Relaxed surfaces of NaYSiO4 (Pnma)

Miller indices refer to the conventional cell with roughly a = 11.2 Å, b = 6.4 Å, c = 5.1 Å. A slab's termination, or an adsorbate's site, needn't be the most stable one. Unless it was free, the lattice is the bulk crystal's, which may come from another functional.

A (010) slab (8 Na, 32 O, 8 Si and 8 Y atoms), relaxed in RPBE:
56
Lattice="5.2426 0 0 0 11.3288 0 0 0 28.4133" pbc="T T F"
Na 2.788 5.934 7.518
O 4.148 7.755 7.987
O 3.551 2.269 8.109
O 4.598 5.298 9.002
Si 4.998 6.905 9.121
O 1.384 7.127 9.057
O 3.234 10.979 9.119
Si 2.853 1.258 9.2
O 1.241 1.481 9.315
Y 5.077 3.115 9.418
Y 2.798 8.883 9.379
O 4.304 7.561 10.541
O 3.637 1.856 10.634
Na 0.015 11.299 10.709
Na 2.63 5.685 10.898
O 1.059 3.748 11.306
O 1.578 9.332 11.28
Y 2.588 2.463 12.547
O 3.929 4.374 12.512
O 3.921 10 12.491
O 1.742 0.391 12.56
Si 0.317 4.531 12.588
O 0.867 6.088 12.599
Y 0.019 8.142 12.576
Si 2.294 10.173 12.554
O 1.014 3.715 13.882
O 1.583 9.366 13.853
Na 5.223 0.026 14.154
Na 2.602 5.639 14.26
O 3.635 1.95 14.531
O 4.204 7.627 14.56
Si 2.938 1.133 15.825
Y 2.64 8.851 15.837
O 3.489 10.905 15.815
O 1.308 1.291 15.901
Y 5.209 3.201 15.866
O 4.363 5.273 15.853
Si 4.915 6.82 15.86
O 1.3 6.993 15.922
O 3.681 1.916 17.107
O 4.199 7.661 17.133
Na 0.009 11.308 17.516
Na 2.636 5.694 17.704
O 1.015 3.809 17.78
O 1.683 9.432 17.872
Y 2.456 2.549 18.996
Y 0.177 8.11 19.034
O 3.862 4.184 19.098
Si 0.232 4.406 19.214
O 0.613 6.014 19.294
Si 2.376 10.088 19.292
O 1.976 0.366 19.411
O 4.006 9.867 19.356
O 0.93 3.395 20.304
O 1.527 9.238 20.426
Na 0.167 11.059 20.895

A (010) slab with H added as an adsorbate (1 H, 8 Na, 32 O, 8 Si and 8 Y atoms), relaxed in RPBE with the first 41 atoms held:
57
Lattice="5.2426 0 0 0 11.3288 0 0 0 28.4133" pbc="T T F"
Na 2.788 5.934 6.268
O 4.148 7.755 6.737
O 3.551 2.269 6.859
O 4.598 5.298 7.752
O 1.384 7.127 7.807
Si 2.853 1.258 7.95
Si 4.998 6.905 7.871
O 3.234 10.979 7.869
O 1.241 1.481 8.065
Y 2.798 8.883 8.129
Y 5.077 3.115 8.168
O 4.304 7.561 9.291
O 3.637 1.856 9.384
Na 0.015 11.299 9.459
Na 2.63 5.685 9.648
O 1.578 9.332 10.03
O 1.059 3.748 10.056
O 3.921 10 11.241
O 1.742 0.391 11.31
Y 2.588 2.463 11.297
O 3.929 4.374 11.262
Si 0.317 4.531 11.338
O 0.867 6.088 11.349
Y 0.019 8.142 11.326
Si 2.294 10.173 11.304
O 1.014 3.715 12.632
O 1.583 9.366 12.603
Na 5.223 0.026 12.904
Na 2.602 5.639 13.01
O 3.635 1.95 13.281
O 4.204 7.627 13.31
Si 2.938 1.133 14.575
Y 5.209 3.201 14.616
O 4.363 5.273 14.603
Si 4.915 6.82 14.61
Y 2.64 8.851 14.587
O 3.489 10.905 14.565
O 1.308 1.291 14.651
O 1.3 6.993 14.672
O 3.681 1.916 15.857
O 4.199 7.661 15.883
Na 5.241 0.003 16.331
Na 2.634 5.744 16.452
O 1.048 3.767 16.616
O 1.629 9.409 16.59
Y 2.568 2.433 17.758
Y 0.121 8.183 17.793
O 3.884 4.197 17.867
Si 0.226 4.503 17.896
O 1.891 0.378 18.005
O 0.644 6.067 17.986
Si 2.315 10.105 18.001
O 3.936 9.87 18.057
O 0.991 3.624 19.174
O 1.464 9.295 19.154
H 0.376 3.159 19.779
Na 0.046 11.097 19.81

A (010) slab with H added as an adsorbate (1 H, 8 Na, 32 O, 8 Si and 8 Y atoms, net moment 1 μB), relaxed in RPBE with the first 41 atoms held:
57
Lattice="5.2426 0 0 0 11.3288 0 0 0 28.4133" pbc="T T F"
Na 2.788 5.934 6.268
O 4.148 7.755 6.737
O 3.551 2.269 6.859
O 4.598 5.298 7.752
O 1.384 7.127 7.807
Si 2.853 1.258 7.95
Si 4.998 6.905 7.871
O 3.234 10.979 7.869
O 1.241 1.481 8.065
Y 2.798 8.883 8.129
Y 5.077 3.115 8.168
O 4.304 7.561 9.291
O 3.637 1.856 9.384
Na 0.015 11.299 9.459
Na 2.63 5.685 9.648
O 1.578 9.332 10.03
O 1.059 3.748 10.056
O 3.921 10 11.241
O 1.742 0.391 11.31
Y 2.588 2.463 11.297
O 3.929 4.374 11.262
Si 0.317 4.531 11.338
O 0.867 6.088 11.349
Y 0.019 8.142 11.326
Si 2.294 10.173 11.304
O 1.014 3.715 12.632
O 1.583 9.366 12.603
Na 5.223 0.026 12.904
Na 2.602 5.639 13.01
O 3.635 1.95 13.281
O 4.204 7.627 13.31
Si 2.938 1.133 14.575
Y 5.209 3.201 14.616
O 4.363 5.273 14.603
Si 4.915 6.82 14.61
Y 2.64 8.851 14.587
O 3.489 10.905 14.565
O 1.308 1.291 14.651
O 1.3 6.993 14.672
O 3.681 1.916 15.857
O 4.199 7.661 15.883
Na 0 0.016 16.327
Na 2.633 5.736 16.438
O 1.059 3.772 16.599
O 1.618 9.405 16.589
Y 2.602 2.441 17.778
O 3.892 4.229 17.835
Y 0.116 8.176 17.795
Si 0.241 4.505 17.882
O 1.876 0.382 17.993
O 0.674 6.066 17.991
Si 2.298 10.109 17.997
O 3.917 9.862 18.056
O 0.962 3.601 19.169
O 1.44 9.312 19.155
H 0.291 3.041 19.631
Na 5.228 11.149 19.707

A (010) slab with H added as an adsorbate (1 H, 8 Na, 32 O, 8 Si and 8 Y atoms, net moment 0.5 μB), relaxed in RPBE with the first 41 atoms held:
57
Lattice="5.2426 0 0 0 11.3288 0 0 0 28.4133" pbc="T T F"
Na 2.788 5.934 6.268
O 4.148 7.755 6.737
O 3.551 2.269 6.859
O 4.598 5.298 7.752
O 1.384 7.127 7.807
Si 2.853 1.258 7.95
Si 4.998 6.905 7.871
O 3.234 10.979 7.869
O 1.241 1.481 8.065
Y 2.798 8.883 8.129
Y 5.077 3.115 8.168
O 4.304 7.561 9.291
O 3.637 1.856 9.384
Na 0.015 11.299 9.459
Na 2.63 5.685 9.648
O 1.578 9.332 10.03
O 1.059 3.748 10.056
O 3.921 10 11.241
O 1.742 0.391 11.31
Y 2.588 2.463 11.297
O 3.929 4.374 11.262
Si 0.317 4.531 11.338
O 0.867 6.088 11.349
Y 0.019 8.142 11.326
Si 2.294 10.173 11.304
O 1.014 3.715 12.632
O 1.583 9.366 12.603
Na 5.223 0.026 12.904
Na 2.602 5.639 13.01
O 3.635 1.95 13.281
O 4.204 7.627 13.31
Si 2.938 1.133 14.575
Y 5.209 3.201 14.616
O 4.363 5.273 14.603
Si 4.915 6.82 14.61
Y 2.64 8.851 14.587
O 3.489 10.905 14.565
O 1.308 1.291 14.651
O 1.3 6.993 14.672
O 3.681 1.916 15.857
O 4.199 7.661 15.883
Na 5.241 0.093 16.437
Na 2.645 5.685 16.428
O 1.061 3.809 16.542
O 1.663 9.361 16.678
Y 0.119 8.121 17.724
Y 2.534 2.554 17.79
O 3.918 4.224 17.834
Si 0.284 4.454 17.937
Si 2.428 10.172 17.949
O 2.008 0.399 17.977
O 0.656 6.065 18.006
O 4.002 9.811 17.994
O 1.003 3.519 19.087
O 1.626 9.311 19.226
H 1.377 9.865 19.986
Na 0.394 2.528 21.018
